Relaxed surfaces of MgAg2Te2 (P42/nmc)

Miller indices refer to the conventional cell with roughly a = 4.5 Å, c = 13.7 Å. A slab's termination, or an adsorbate's site, needn't be the most stable one. Unless it was free, the lattice is the bulk crystal's, which may come from another functional.

A (101) slab (12 Ag, 6 Mg and 12 Te atoms), relaxed in r2SCAN+rVV10 with the first 14 atoms held:
30
Lattice="4.5116 0 0 0 14.4629 0 0 0 27.2595" pbc="T T F"
Te 0 4.279 10.979
Mg 2.256 5.824 11.487
Mg 0 13.055 11.487
Te 2.256 0.138 11.994
Ag 0 2.017 12.611
Ag 2.256 9.248 12.611
Te 0 10.806 13.122
Te 2.256 6.666 14.137
Ag 2.256 0.993 14.649
Ag 0 8.224 14.649
Te 0 2.871 15.266
Mg 2.256 4.417 15.773
Mg 0 11.648 15.773
Te 2.256 13.194 16.28
Te 2.256 1.728 7.336
Mg 0 0.167 8.137
Ag 0 2.964 8.616
Te 0 12.07 8.916
Te 2.256 7.888 9.668
Ag 2.256 10.683 9.836
Ag 2.256 2.21 10.2
Ag 0 8.93 10.823
Ag 2.256 8.542 16.437
Ag 0 0.799 17.059
Ag 0 6.789 17.424
Te 0 9.584 17.592
Te 2.256 5.402 18.343
Ag 2.256 0.046 18.643
Mg 2.256 2.842 19.122
Te 0 1.281 19.924
